Relaxed structures: Cu(111) on V2O5(001) (shcherbinaite structure)

The metal film is strained to fit the substrate, and the learned potential PET-MAD placed it. DFT then relaxed the substrate's upper half and the film's two nearest planes, with the rest of the film rigid.

The substrate's slab alone (40 O and 16 V atoms), relaxed in r2SCAN+rVV10:
56
Lattice="7.0742 0 0 0 11.5532 0 0 0 26.9078" pbc="T T F"
O 1.769 4.046 5.501
O 5.306 4.046 5.501
O 1.769 7.508 5.5
O 5.306 7.508 5.5
V 1.769 4.054 7.06
V 5.306 4.054 7.06
V 1.769 7.501 7.059
V 5.306 7.501 7.059
O 0 3.637 7.532
O 3.537 3.637 7.532
O 1.769 5.777 7.499
O 5.306 5.777 7.499
O 0 7.918 7.531
O 3.538 7.918 7.531
O 0 0.001 7.566
O 3.537 0.001 7.566
O 1.769 2.05 7.565
O 5.306 2.05 7.565
O 1.769 9.505 7.565
O 5.306 9.505 7.565
V 0 1.71 8.079
V 3.537 1.71 8.079
V 0 9.844 8.079
V 3.537 9.844 8.079
O 0 1.695 9.652
O 3.537 1.695 9.652
O 0 9.858 9.652
O 3.537 9.858 9.652
O 1.768 4.081 9.777
O 5.306 4.081 9.777
O 1.768 7.472 9.777
O 5.306 7.472 9.777
V 1.768 4.067 11.35
V 5.306 4.067 11.35
V 1.768 7.486 11.35
V 5.306 7.486 11.35
O 0 0 11.93
O 3.537 0 11.93
O 1.768 2.141 11.898
O 5.306 2.141 11.898
O 0 3.727 11.864
O 3.537 3.727 11.864
O 1.768 5.776 11.863
O 5.305 5.776 11.863
O 0 7.826 11.864
O 3.537 7.826 11.864
O 1.768 9.412 11.897
O 5.306 9.412 11.897
V 0 1.723 12.369
V 3.537 1.723 12.369
V 0 9.829 12.369
V 3.537 9.829 12.369
O 0 1.73 13.928
O 3.537 1.73 13.928
O 0 9.823 13.928
O 3.537 9.823 13.928

The strained film alone (56 Cu atoms), relaxed in r2SCAN+rVV10:
56
Lattice="7.0742 0 0 0 11.5532 0 0 0 26.9078" pbc="T T F"
Cu 0.298 0.479 16.341
Cu 2.825 1.304 16.341
Cu 5.351 2.13 16.341
Cu 0.803 2.955 16.341
Cu 3.33 3.78 16.341
Cu 5.856 4.605 16.341
Cu 1.309 5.43 16.341
Cu 3.835 6.256 16.341
Cu 6.362 7.081 16.341
Cu 1.814 7.906 16.341
Cu 4.341 8.731 16.341
Cu 6.867 9.557 16.341
Cu 2.319 10.382 16.341
Cu 4.846 11.207 16.341
Cu 1.762 0.25 18.323
Cu 4.289 1.075 18.323
Cu 6.815 1.901 18.323
Cu 2.267 2.726 18.323
Cu 4.794 3.551 18.323
Cu 0.246 4.376 18.323
Cu 2.773 5.201 18.323
Cu 5.299 6.027 18.323
Cu 0.752 6.852 18.323
Cu 3.278 7.677 18.323
Cu 5.804 8.502 18.323
Cu 1.257 9.328 18.323
Cu 3.783 10.153 18.323
Cu 6.31 10.978 18.323
Cu 3.228 0.05 20.314
Cu 5.755 0.875 20.314
Cu 1.207 1.701 20.314
Cu 3.734 2.526 20.314
Cu 6.26 3.351 20.314
Cu 1.712 4.176 20.314
Cu 4.239 5.001 20.314
Cu 6.765 5.827 20.314
Cu 2.218 6.652 20.314
Cu 4.744 7.477 20.314
Cu 0.196 8.302 20.314
Cu 2.723 9.128 20.314
Cu 5.249 9.953 20.314
Cu 0.702 10.778 20.314
Cu 0.196 0.6 22.37
Cu 2.723 1.425 22.37
Cu 5.249 2.251 22.37
Cu 0.702 3.076 22.37
Cu 3.228 3.901 22.37
Cu 5.755 4.726 22.37
Cu 1.207 5.552 22.37
Cu 3.734 6.377 22.37
Cu 6.26 7.202 22.37
Cu 1.712 8.027 22.37
Cu 4.239 8.852 22.37
Cu 6.765 9.678 22.37
Cu 2.218 10.503 22.37
Cu 4.744 11.328 22.37
